Relaxed surfaces of Ti2SbTe2 (P63/mmc)

Miller indices refer to the conventional cell with roughly a = 3.9 Å, c = 19.3 Å. A slab's termination, or an adsorbate's site, needn't be the most stable one. Unless it was free, the lattice is the bulk crystal's, which may come from another functional.

A (0001) slab (2 Sb, 4 Te and 4 Ti atoms, net moment 0.1 μB), relaxed in r2SCAN+rVV10:
10
Lattice="3.8764 0 0 -1.9382 3.357 0 0 0 30.9642" pbc="T T F"
Te 0 2.238 7.323
Ti 0 0 8.948
Sb 1.938 1.119 10.623
Ti 0 0 12.296
Te 0 2.238 13.909
Te 1.938 1.119 17.055
Ti 0 0 18.668
Sb 0 2.238 20.341
Ti 0 0 22.016
Te 1.938 1.119 23.641

A (10-13) slab (8 Sb, 16 Te and 16 Ti atoms, net moment 0.3 μB), relaxed in r2SCAN+rVV10:
40
Lattice="3.8764 0 0 1.9382 21.8654 0 0 0 27.1574" pbc="T T F"
Sb 3.876 14.976 7.3
Te 3.876 1.368 7.417
Te 3.876 11.09 7.832
Ti 1.938 13.025 7.876
Ti 1.938 1.248 9.219
Ti 1.938 15.628 9.207
Te 3.876 5.855 9.936
Te 3.876 20.656 10.227
Ti 3.876 11.221 10.638
Sb 1.938 13.289 10.557
Te 1.938 9.278 10.694
Te 3.876 16.764 10.789
Ti 1.938 4.305 10.889
Sb 3.876 2.293 10.954
Ti 1.938 21.539 12.04
Ti 3.876 14.411 12.266
Te 1.938 19.062 13.216
Ti 1.938 9.814 13.37
Sb 3.876 11.842 13.371
Te 1.938 4.748 13.497
Te 3.876 7.84 13.661
Sb 1.938 0.746 13.787
Ti 3.876 2.774 13.787
Te 1.938 15.391 13.942
Ti 3.876 20.043 14.891
Ti 1.938 12.914 15.117
Sb 1.938 10.295 16.204
Ti 3.876 8.283 16.268
Te 3.876 17.69 16.369
Ti 1.938 1.367 16.52
Te 3.876 3.31 16.463
Sb 1.938 21.165 16.601
Te 3.876 13.797 16.931
Te 1.938 6.733 17.222
Ti 3.876 11.34 17.939
Ti 1.938 18.826 17.95
Te 1.938 1.498 19.326
Ti 1.938 21.428 19.282
Te 1.938 11.22 19.741
Sb 3.876 19.477 19.858

A (20-21) slab (14 Sb, 28 Te and 28 Ti atoms, net moment 1.2 μB), relaxed in r2SCAN+rVV10:
70
Lattice="3.8764 0 0 1.9382 38.9607 0 0 0 27.7995" pbc="T T F"
Sb 3.876 14.058 7.355
Te 3.876 21.176 7.553
Te 3.876 26.484 7.842
Ti 1.938 12.535 8.701
Sb 3.876 33.812 8.721
Ti 1.938 15.444 8.832
Ti 1.938 21.987 9.171
Te 1.938 1.964 9.41
Ti 1.938 25.495 9.356
Te 3.876 10.759 9.51
Te 3.876 17.134 9.826
Ti 1.938 32.185 9.939
Te 1.938 7.199 10.118
Sb 3.876 23.691 10.27
Ti 1.938 35.123 10.265
Te 3.876 30.321 10.538
Sb 1.938 13.883 11.031
Ti 3.876 2.613 11.098
Te 1.938 20.242 11.166
Te 3.876 36.772 11.31
Ti 3.876 6.073 11.544
Te 1.938 26.998 11.537
Ti 3.876 12.083 11.974
Ti 3.876 15.584 12.147
Sb 1.938 4.215 12.343
Sb 1.938 33.409 12.342
Ti 3.876 21.829 12.398
Ti 3.876 25.302 12.624
Te 1.938 10.393 12.906
Te 3.876 0.706 12.951
Ti 3.876 31.512 13.03
Te 1.938 17.141 13.281
Ti 3.876 35.075 13.497
Sb 1.938 23.501 13.553
Te 3.876 7.435 13.823
Te 1.938 29.79 13.977
Sb 3.876 13.724 14.247
Ti 1.938 2.15 14.303
Te 3.876 20.084 14.518
Ti 1.938 5.713 14.77
Te 1.938 36.519 14.848
Te 3.876 26.832 14.894
Ti 1.938 11.924 15.176
Ti 1.938 15.396 15.401
Sb 3.876 3.816 15.458
Sb 3.876 33.011 15.456
Ti 1.938 21.642 15.653
Ti 1.938 25.143 15.826
Te 3.876 10.227 16.263
Ti 1.938 31.152 16.255
Te 1.938 0.453 16.489
Te 3.876 16.983 16.633
Ti 1.938 34.613 16.702
Sb 3.876 23.342 16.769
Te 1.938 6.904 17.262
Ti 3.876 2.102 17.534
Sb 1.938 13.535 17.529
Te 3.876 30.027 17.682
Ti 3.876 5.041 17.861
Te 1.938 20.091 17.974
Te 1.938 26.466 18.29
Ti 3.876 11.73 18.444
Te 3.876 35.261 18.39
Ti 3.876 15.238 18.629
Ti 3.876 21.781 18.968
Sb 1.938 3.413 19.078
Ti 3.876 24.691 19.098
Te 1.938 10.741 19.958
Te 1.938 16.05 20.246
Sb 1.938 23.167 20.444

A (10-12) slab (8 Sb, 16 Te and 16 Ti atoms, net moment 1.5 μB), relaxed in r2SCAN+rVV10:
40
Lattice="3.8764 0 0 0 20.5365 0 0 0 28.4775" pbc="T T F"
Te 0 1.689 7.188
Sb 1.938 14.084 8.326
Ti 1.938 1.851 8.988
Te 0 6.616 9.1
Ti 0 12.259 9.237
Te 1.938 10.333 9.516
Ti 0 15.022 10.116
Ti 1.938 5.149 10.176
Te 1.938 20.111 10.359
Sb 0 3.158 10.536
Te 1.938 16.372 11.536
Sb 0 12.947 11.843
Ti 0 0.734 12.007
Ti 1.938 10.948 12.253
Te 0 9.054 12.627
Te 1.938 5.915 12.705
Ti 0 4 13.271
Ti 1.938 14.296 13.389
Sb 1.938 2.014 13.599
Te 0 18.995 13.57
Sb 1.938 11.937 14.878
Te 0 15.493 14.907
Ti 1.938 20.192 15.088
Ti 0 9.952 15.206
Te 1.938 8.036 15.773
Te 0 4.897 15.851
Ti 1.938 3.003 16.225
Ti 0 13.217 16.47
Sb 0 1.005 16.635
Te 1.938 18.115 16.941
Sb 0 10.793 17.941
Te 1.938 14.376 18.118
Ti 1.938 8.802 18.302
Ti 0 19.466 18.362
Te 1.938 3.619 18.961
Ti 0 1.693 19.241
Te 0 7.335 19.377
Ti 1.938 12.1 19.49
Sb 1.938 20.404 20.152
Te 0 12.262 21.29

A (20-23) slab (14 Sb, 28 Te and 28 Ti atoms, net moment 0.9 μB), relaxed in r2SCAN+rVV10 with the first 28 atoms held:
70
Lattice="3.8764 0 0 1.9382 40.1011 0 0 0 27.4498" pbc="T T F"
Te 3.876 9.79 11.953
Sb 1.938 23.201 11.965
Te 3.876 36.612 11.976
Ti 3.876 1.4 12.088
Ti 1.938 14.857 12.112
Te 1.938 6.466 12.247
Te 3.876 19.745 12.224
Sb 1.938 33.156 12.236
Ti 3.876 4.621 12.924
Ti 3.876 31.265 12.901
Sb 1.938 2.729 13.59
Te 3.876 16.14 13.601
Te 1.938 29.419 13.578
Ti 1.938 21.029 13.713
Ti 3.876 34.486 13.737
Te 1.938 39.374 13.849
Sb 1.938 12.684 13.86
Te 3.876 26.095 13.872
Ti 3.876 10.793 14.526
Ti 1.938 24.25 14.549
Te 1.938 8.947 15.203
Sb 3.876 22.358 15.214
Te 1.938 35.769 15.226
Ti 1.938 0.556 15.338
Ti 3.876 14.014 15.361
Te 3.876 5.623 15.496
Te 1.938 18.902 15.474
Sb 3.876 32.313 15.485
Te 3.876 1.721 7.14
Sb 1.938 14.386 7.151
Ti 3.876 12.616 8.137
Te 3.876 6.942 8.608
Te 1.938 10.709 8.621
Te 1.938 21.26 8.793
Sb 3.876 34.182 8.83
Ti 1.938 2.135 8.9
Ti 3.876 15.462 8.864
Ti 1.938 32.352 9.705
Ti 1.938 5.54 9.769
Te 1.938 16.899 10.2
Te 1.938 26.522 10.202
Te 3.876 30.45 10.2
Sb 3.876 3.589 10.298
Ti 3.876 21.787 10.525
Te 1.938 0.065 10.569
Ti 1.938 35.227 10.563
Sb 3.876 13.481 10.675
Ti 1.938 11.57 11.276
Ti 3.876 25.149 11.395
Ti 1.938 30.365 16.054
Ti 1.938 3.843 16.173
Sb 3.876 1.932 16.775
Te 1.938 15.348 16.881
Ti 3.876 20.288 16.887
Ti 1.938 33.727 16.925
Sb 3.876 11.825 17.152
Te 1.938 25.064 17.25
Te 3.876 28.993 17.248
Te 3.876 38.616 17.25
Ti 1.938 9.874 17.681
Ti 3.876 23.163 17.745
Ti 1.938 13.278 18.55
Sb 1.938 21.333 18.62
Ti 1.938 40.052 18.586
Te 3.876 34.254 18.656
Te 1.938 4.704 18.829
Te 3.876 8.471 18.842
Ti 3.876 2.797 19.313
Sb 1.938 1.027 20.299
Te 3.876 13.693 20.31

A (10-11) slab (8 Sb, 16 Te and 16 Ti atoms, net moment 1.4 μB), relaxed in r2SCAN+rVV10:
40
Lattice="3.8764 0 0 1.9382 19.6961 0 0 0 28.483" pbc="T T F"
Sb 3.876 13.899 7.198
Te 1.938 1.286 8.238
Ti 1.938 12.235 8.372
Ti 1.938 15.119 8.816
Te 3.876 10.377 8.969
Te 1.938 6.647 9.247
Ti 3.876 1.905 9.94
Te 3.876 16.699 9.985
Ti 3.876 5.371 10.546
Sb 1.938 13.326 10.83
Sb 1.938 3.471 11.23
Ti 3.876 11.426 11.567
Te 1.938 19.631 11.717
Ti 3.876 14.907 12.116
Te 1.938 9.632 12.286
Te 3.876 6.541 12.918
Ti 1.938 1.368 13.123
Te 1.938 16.305 13.446
Ti 1.938 4.745 13.792
Sb 3.876 12.828 13.993
Sb 3.876 2.863 14.49
Ti 1.938 10.946 14.691
Te 3.876 19.082 15.037
Ti 1.938 14.323 15.36
Te 3.876 9.15 15.565
Te 1.938 6.059 16.197
Ti 3.876 0.783 16.367
Te 3.876 15.756 16.766
Ti 3.876 4.265 16.916
Sb 1.938 12.22 17.253
Sb 1.938 2.365 17.653
Ti 3.876 10.32 17.937
Ti 3.876 13.786 18.543
Te 1.938 18.688 18.498
Te 1.938 9.044 19.236
Te 3.876 5.314 19.514
Ti 1.938 0.572 19.667
Ti 1.938 3.456 20.111
Te 1.938 14.405 20.245
Sb 3.876 1.792 21.285

A (1 0 -1 11) slab (14 Sb, 28 Te and 28 Ti atoms, net moment 1.3 μB), relaxed in r2SCAN+rVV10 with the first 42 atoms held:
70
Lattice="3.8764 0 0 1.9382 41.7169 0 0 0 30.1381" pbc="T T F"
Ti 1.938 14.913 11.644
Te 3.876 31.552 12.035
Ti 1.938 0.06 12.247
Te 1.938 10.199 12.296
Ti 3.876 34.285 12.425
Sb 3.876 16.677 12.596
Sb 3.876 37.04 12.856
Ti 3.876 19.432 13.028
Te 3.876 1.802 13.157
Ti 3.876 11.941 13.206
Te 3.876 22.165 13.417
Te 1.938 28.581 13.597
Ti 1.938 38.805 13.809
Te 3.876 7.227 13.857
Ti 1.938 31.314 13.986
Sb 1.938 13.706 14.158
Sb 1.938 34.069 14.418
Ti 1.938 16.461 14.59
Te 3.876 40.548 14.719
Ti 1.938 8.969 14.767
Te 1.938 19.194 14.979
Te 3.876 25.609 15.159
Te 1.938 4.255 15.419
Ti 3.876 35.834 15.371
Ti 3.876 28.342 15.548
Sb 3.876 10.734 15.72
Sb 3.876 31.097 15.98
Ti 3.876 13.489 16.152
Ti 3.876 5.998 16.329
Te 1.938 37.576 16.281
Te 3.876 16.222 16.541
Te 1.938 22.637 16.721
Ti 1.938 32.862 16.932
Te 3.876 1.284 16.981
Ti 1.938 25.37 17.11
Sb 1.938 7.762 17.282
Sb 1.938 28.126 17.542
Ti 1.938 10.518 17.713
Te 3.876 34.604 17.842
Ti 1.938 3.026 17.891
Te 1.938 13.251 18.103
Ti 3.876 29.89 18.494
Te 1.938 40.96 7.644
Te 3.876 19.325 7.678
Ti 1.938 20.961 8.782
Te 3.876 37.392 8.839
Te 1.938 16.059 9.096
Ti 3.876 40.032 9.197
Sb 3.876 22.843 9.524
Ti 3.876 17.773 10.006
Te 1.938 34.497 10.458
Te 3.876 13.153 10.731
Ti 1.938 37.226 10.853
Sb 1.938 19.52 11.042
Sb 1.938 40.048 11.235
Ti 1.938 22.18 11.437
Ti 3.876 22.623 18.701
Sb 3.876 4.755 18.903
Sb 3.876 25.283 19.096
Ti 3.876 7.576 19.285
Te 1.938 31.65 19.407
Te 3.876 10.306 19.68
Ti 1.938 27.03 20.132
Sb 1.938 21.959 20.614
Ti 1.938 4.771 20.941
Te 3.876 28.743 21.042
Te 1.938 7.41 21.299
Ti 3.876 23.841 21.357
Te 3.876 3.843 22.494
Te 1.938 25.478 22.46

A (10-10) slab (8 Sb, 16 Te and 16 Ti atoms), relaxed in r2SCAN+rVV10:
40
Lattice="3.8764 0 0 0 19.4079 0 0 0 30.3662" pbc="T T F"
Sb 0 14.556 7.236
Ti 1.938 13.077 8.626
Ti 1.938 16.032 8.628
Te 0 11.322 9.488
Te 0 17.785 9.494
Te 1.938 2.059 10.492
Te 1.938 7.65 10.487
Sb 1.938 14.552 10.872
Ti 0 12.768 11.873
Ti 0 16.335 11.875
Ti 0 3.094 11.991
Ti 0 6.618 11.988
Te 1.938 11.143 12.921
Te 1.938 17.96 12.923
Sb 1.938 4.857 12.986
Sb 0 14.55 14.04
Te 0 1.522 14.117
Te 0 8.193 14.113
Ti 1.938 12.836 15.087
Ti 1.938 16.264 15.087
Ti 1.938 3.144 15.279
Ti 1.938 6.572 15.279
Te 0 17.886 16.249
Sb 0 4.858 16.327
Te 0 11.215 16.253
Te 1.938 1.448 17.443
Te 1.938 8.265 17.445
Sb 1.938 14.551 17.38
Ti 0 12.79 18.378
Ti 0 16.314 18.375
Ti 0 3.073 18.491
Ti 0 6.64 18.494
Sb 1.938 4.855 19.494
Te 1.938 11.758 19.879
Te 1.938 17.349 19.874
Te 0 1.623 20.873
Te 0 8.086 20.878
Ti 1.938 3.376 21.738
Ti 1.938 6.331 21.74
Sb 0 4.852 23.13

A (11-22) slab (12 Sb, 24 Te and 24 Ti atoms), relaxed in r2SCAN+rVV10:
60
Lattice="6.7141 0 0 0 19.7913 0 0 0 25.4881" pbc="T T F"
Te 1.224 1.715 7.067
Te 2.133 11.612 7.069
Sb 5.386 4.49 7.775
Sb 4.686 14.387 7.776
Ti 3.351 2.738 8.149
Ti 0.006 12.635 8.151
Te 1.22 7.405 8.262
Te 2.137 17.302 8.262
Ti 3.33 5.954 8.745
Ti 0.026 15.852 8.746
Te 4.561 0.674 9.224
Te 5.51 10.572 9.226
Ti 6.645 2.481 9.348
Ti 3.426 12.379 9.35
Ti 6.631 5.736 9.958
Ti 3.439 15.633 9.958
Sb 2.12 4.052 10.118
Sb 1.236 13.95 10.12
Te 4.484 7.286 10.687
Te 5.587 17.183 10.689
Te 1.103 0.432 10.979
Te 2.255 10.33 10.981
Ti 3.389 1.952 11.415
Ti 6.682 11.85 11.418
Sb 5.598 3.685 11.736
Sb 4.473 13.583 11.737
Ti 3.356 5.293 12.346
Ti 0.001 15.191 12.348
Te 1.043 6.791 12.362
Te 2.314 16.689 12.363
Te 4.4 0.066 13.125
Ti 6.713 1.564 13.14
Te 5.671 9.963 13.126
Ti 3.358 11.462 13.142
Sb 2.241 3.171 13.751
Sb 1.116 13.069 13.753
Ti 0.032 4.905 14.071
Ti 3.325 14.802 14.073
Te 4.459 6.425 14.507
Te 5.611 16.323 14.509
Te 2.23 9.468 14.801
Te 1.127 19.362 14.799
Sb 5.478 2.804 15.368
Sb 4.594 12.702 15.37
Ti 3.275 1.121 15.53
Ti 0.083 11.018 15.53
Ti 3.288 4.375 16.139
Ti 0.069 14.273 16.14
Te 1.204 6.183 16.262
Te 2.153 16.08 16.264
Ti 6.688 0.903 16.742
Ti 3.384 10.8 16.743
Te 5.494 9.349 17.226
Te 4.577 19.244 17.226
Ti 6.708 4.119 17.337
Ti 3.363 14.016 17.339
Sb 2.028 2.367 17.712
Sb 1.329 12.264 17.713
Te 4.581 5.142 18.419
Te 5.49 15.04 18.421

A (11-26) slab (14 Sb, 28 Te and 28 Ti atoms), relaxed in r2SCAN+rVV10 with the first 26 atoms held:
70
Lattice="6.7141 0 0 0 22.6253 0 0 0 28.0473" pbc="T T F"
Te 5.595 8.676 12.338
Te 4.476 19.989 12.338
Sb 5.595 1.173 12.361
Te 4.476 4.983 12.384
Sb 4.476 12.486 12.361
Te 5.595 16.296 12.384
Ti 3.357 2.601 13.216
Ti 3.357 10.062 13.168
Ti 0 13.913 13.216
Ti 0 21.375 13.168
Sb 2.238 0.177 14.024
Te 1.119 3.987 14.047
Te 2.238 7.68 14
Sb 1.119 11.49 14.024
Te 2.238 15.3 14.047
Te 1.119 18.993 14
Ti 0 9.066 14.831
Ti 3.357 20.379 14.831
Ti 0 1.605 14.879
Ti 3.357 12.917 14.879
Te 4.476 2.991 15.71
Te 5.595 6.684 15.663
Sb 4.476 10.494 15.686
Te 5.595 14.304 15.71
Te 4.476 17.996 15.663
Sb 5.595 21.806 15.686
Te 1.214 0.934 7.241
Te 2.143 12.245 7.241
Ti 3.397 1.488 8.556
Ti 6.675 12.8 8.557
Sb 5.41 3.261 8.871
Sb 4.661 14.573 8.871
Te 5.561 10.474 9.017
Te 4.51 21.787 9.017
Ti 6.615 0.846 9.631
Ti 3.456 12.159 9.631
Ti 3.311 4.334 10.143
Ti 0.046 15.646 10.143
Te 1.171 5.834 10.279
Te 2.185 17.146 10.279
Te 2.307 9.746 10.655
Te 1.05 21.059 10.655
Sb 2.121 2.063 10.796
Sb 1.236 13.376 10.796
Ti 6.679 3.673 11.415
Ti 3.392 14.986 11.415
Ti 0.015 10.979 11.541
Ti 3.342 22.292 11.54
Ti 3.342 0.688 16.507
Ti 0.015 12 16.507
Ti 3.392 7.994 16.632
Ti 6.679 19.306 16.633
Sb 1.236 9.604 17.251
Sb 2.121 20.917 17.251
Te 1.05 1.921 17.393
Te 2.307 13.233 17.393
Te 2.186 5.833 17.768
Te 1.172 17.146 17.769
Ti 0.046 7.333 17.905
Ti 3.311 18.646 17.904
Ti 3.456 10.821 18.416
Ti 6.615 22.134 18.417
Te 4.51 1.193 19.03
Te 5.562 12.505 19.03
Sb 4.661 8.406 19.176
Sb 5.41 19.719 19.176
Ti 6.674 10.179 19.491
Ti 3.396 21.493 19.491
Te 2.143 10.733 20.806
Te 1.215 22.047 20.807

A (11-21) slab (12 Sb, 24 Te and 24 Ti atoms, net moment 1 μB), relaxed in r2SCAN+rVV10:
60
Lattice="6.7141 0 0 3.357 19.5045 0 0 0 25.9592" pbc="T T F"
Te 2.117 11.734 6.944
Sb 4.677 14.573 7.442
Te 8.859 17.521 7.632
Ti 6.697 12.832 7.951
Te 1.233 1.806 8.086
Ti 6.737 16.129 8.219
Sb 5.427 4.697 8.434
Te 7.972 7.619 8.629
Ti 3.349 3.04 8.953
Ti 3.409 12.69 9.14
Te 5.489 10.869 9.201
Ti 3.359 6.224 9.278
Ti 3.422 16.031 9.513
Sb 7.95 14.343 9.746
Te 5.575 17.671 9.978
Ti 6.649 2.884 10.246
Te 4.545 1.137 10.311
Ti 6.659 6.14 10.493
Sb 2.162 4.473 10.857
Te 2.257 10.816 10.99
Te 4.519 7.764 11.068
Ti 6.694 12.366 11.236
Sb 4.483 14.127 11.397
Te 9.021 17.394 11.746
Ti 6.754 15.817 11.82
Te 1.118 1.056 12.097
Ti 3.447 2.57 12.462
Sb 5.639 4.324 12.511
Te 7.787 7.433 12.783
Ti 3.399 5.969 12.922
Ti 3.315 12.187 13.037
Te 5.641 10.723 13.176
Sb 7.789 13.832 13.448
Ti 3.267 15.586 13.497
Te 5.596 17.1 13.862
Ti 6.674 2.339 14.14
Te 4.407 0.762 14.213
Sb 2.231 4.029 14.562
Ti 6.734 5.79 14.724
Te 2.195 10.393 14.891
Te 4.457 7.34 14.969
Sb 4.552 13.683 15.102
Ti 6.769 12.016 15.466
Te 8.883 17.019 15.648
Ti 6.779 15.272 15.713
Te 1.139 0.485 15.982
Sb 5.478 3.813 16.213
Ti 3.293 2.125 16.446
Ti 3.355 11.932 16.681
Ti 3.305 5.466 16.819
Te 7.94 7.287 16.758
Ti 3.365 15.116 17.006
Te 5.456 10.537 17.33
Sb 8.001 13.46 17.526
Ti 6.691 2.027 17.74
Te 5.481 16.35 17.873
Ti 6.731 5.324 18.008
Te 4.569 0.636 18.327
Sb 2.037 3.583 18.517
Te 4.597 6.422 19.015
